Relaxed structures: Fm-3m MgO(100) on R-3m KHoS2(10-14)

4 cells of MgO(100) on 1 of KHoS2(10-14), with [001] along [1-210]; the film is strained by +2.9% and −4.4% in the plane and +0.8% along its normal. The learned potential PET-MAD placed the film on the substrate, for up to three pairs of terminations. DFT then relaxed up to 6 Å on each side of the interface, with the rest of the substrate held and the rest of the film rigid, and the same atoms of each slab alone.

The interface (7 Ho, 7 K, 36 Mg, 36 O and 14 S atoms), relaxed in r2SCAN+rVV10:
100
Lattice="3.9996 0 0 0 8.6145 0 0 0 51.2" pbc="T T F"
K 0.006 6.004 6.718
S 2.002 8.479 6.714
Ho 0 1.606 7.102
S 2.002 3.525 7.068
S 0.001 1.724 9.749
Ho 1.999 3.644 9.819
K 2.002 7.886 9.821
S 0 5.494 9.997
S 2 3.63 12.598
K 0 1.187 12.782
Ho 0 5.494 12.782
S 2 7.358 12.965
S 0 5.487 15.522
K 2 3.044 15.706
Ho 2 7.351 15.706
S 0 0.601 15.889
S 2 7.344 18.446
Ho 0 0.593 18.629
K 0 4.901 18.629
S 2 2.458 18.813
S 3.999 0.604 21.389
Ho 1.999 2.437 21.566
K 2 6.81 21.551
S 3.998 4.339 21.658
S 1.998 2.565 24.291
Ho 3.997 4.457 24.272
K 3.996 0.113 24.618
S 1.999 6.215 24.597
Mg 2.016 6.381 27.436
Mg 2.017 2.103 27.545
O 2.017 8.563 27.534
O 0.017 2.088 27.586
O 2.018 4.231 27.596
O 0.016 6.388 27.609
Mg 0.018 4.242 27.74
Mg 0.017 8.538 27.721
Mg 0.017 2.088 29.731
O 2.017 2.085 29.725
Mg 2.017 4.256 29.745
Mg 0.017 6.397 29.717
O 2.016 6.402 29.734
Mg 2.017 8.54 29.733
O 0.017 8.553 29.741
O 0.017 4.239 29.757
O 0.017 2.09 31.849
Mg 2.017 2.091 31.844
O 0.017 6.401 31.85
Mg 2.017 6.402 31.844
O 2.017 8.554 31.847
Mg 0.017 4.248 31.859
O 2.017 4.245 31.851
Mg 0.017 8.551 31.856
Mg 0.017 2.095 33.963
O 2.017 2.095 33.963
O 0.017 4.248 33.963
Mg 2.017 4.248 33.963
Mg 0.017 6.402 33.963
O 2.017 6.402 33.963
O 0.017 8.555 33.963
Mg 2.017 8.555 33.963
O 0.017 2.095 36.072
Mg 2.017 2.095 36.072
Mg 0.017 4.248 36.072
O 2.017 4.248 36.072
O 0.017 6.402 36.072
Mg 2.017 6.402 36.072
Mg 0.017 8.555 36.072
O 2.017 8.555 36.072
Mg 0.017 2.095 38.182
O 2.017 2.095 38.182
O 0.017 4.248 38.182
Mg 2.017 4.248 38.182
Mg 0.017 6.402 38.182
O 2.017 6.402 38.182
O 0.017 8.555 38.182
Mg 2.017 8.555 38.182
O 0.016 2.093 40.276
Mg 2.016 2.093 40.294
Mg 0.016 4.247 40.294
O 2.016 4.247 40.276
O 0.016 6.4 40.276
Mg 2.016 6.401 40.294
Mg 0.016 8.554 40.294
O 2.016 8.554 40.276
Mg 0.015 2.095 42.399
O 2.015 2.091 42.38
O 0.015 4.245 42.38
Mg 2.015 4.248 42.399
Mg 0.015 6.402 42.399
O 2.015 6.398 42.38
O 0.015 8.552 42.38
Mg 2.015 8.556 42.399
O 0.016 2.091 44.513
Mg 2.015 2.091 44.498
Mg 0.016 4.245 44.498
O 2.015 4.244 44.513
O 0.016 6.398 44.513
Mg 2.015 6.399 44.498
Mg 0.016 8.552 44.498
O 2.015 8.552 44.513

The strained slab of Fm-3m MgO(100) alone (36 Mg and 36 O atoms), relaxed in r2SCAN+rVV10:
72
Lattice="3.9996 0 0 0 8.6145 0 0 0 30.24" pbc="T T F"
O 0.017 2.118 6.646
O 2.016 4.271 6.646
O 0.017 6.425 6.646
O 2.016 8.579 6.646
Mg 2.016 2.118 6.686
Mg 0.017 4.271 6.686
Mg 2.016 6.425 6.686
Mg 0.017 8.579 6.686
Mg 0.017 2.118 8.779
O 2.016 2.118 8.786
O 0.017 4.272 8.786
Mg 2.016 4.272 8.779
Mg 0.017 6.425 8.779
O 2.016 6.425 8.786
O 0.017 8.579 8.786
Mg 2.016 8.579 8.779
O 0.017 2.118 10.896
Mg 2.016 2.118 10.897
Mg 0.017 4.272 10.897
O 2.016 4.272 10.896
O 0.017 6.425 10.896
Mg 2.016 6.425 10.897
Mg 0.017 8.579 10.897
O 2.016 8.579 10.896
Mg 0.017 2.118 13.01
O 2.016 2.118 13.01
O 0.017 4.272 13.01
Mg 2.016 4.272 13.01
Mg 0.017 6.426 13.01
O 2.016 6.426 13.01
O 0.017 8.579 13.01
Mg 2.016 8.579 13.01
O 0.017 2.118 15.12
Mg 2.016 2.118 15.12
Mg 0.017 4.272 15.12
O 2.016 4.272 15.12
O 0.017 6.426 15.12
Mg 2.016 6.426 15.12
Mg 0.017 8.579 15.12
O 2.016 8.579 15.12
Mg 0.017 2.118 17.229
O 2.016 2.118 17.229
O 0.017 4.272 17.229
Mg 2.016 4.272 17.229
Mg 0.017 6.426 17.229
O 2.016 6.426 17.229
O 0.017 8.579 17.229
Mg 2.016 8.579 17.229
O 0.016 2.117 19.323
Mg 2.016 2.117 19.341
Mg 0.016 4.271 19.341
O 2.015 4.271 19.323
O 0.016 6.424 19.323
Mg 2.016 6.425 19.341
Mg 0.016 8.578 19.341
O 2.015 8.578 19.323
Mg 0.015 2.119 21.447
O 2.014 2.115 21.427
O 0.015 4.269 21.427
Mg 2.015 4.272 21.447
Mg 0.015 6.426 21.447
O 2.014 6.422 21.427
O 0.015 8.576 21.427
Mg 2.015 8.579 21.447
Mg 2.015 2.115 23.545
Mg 0.015 4.269 23.545
Mg 2.015 6.423 23.545
Mg 0.015 8.576 23.545
O 0.015 2.115 23.56
O 2.015 4.268 23.56
O 0.015 6.422 23.56
O 2.015 8.575 23.56
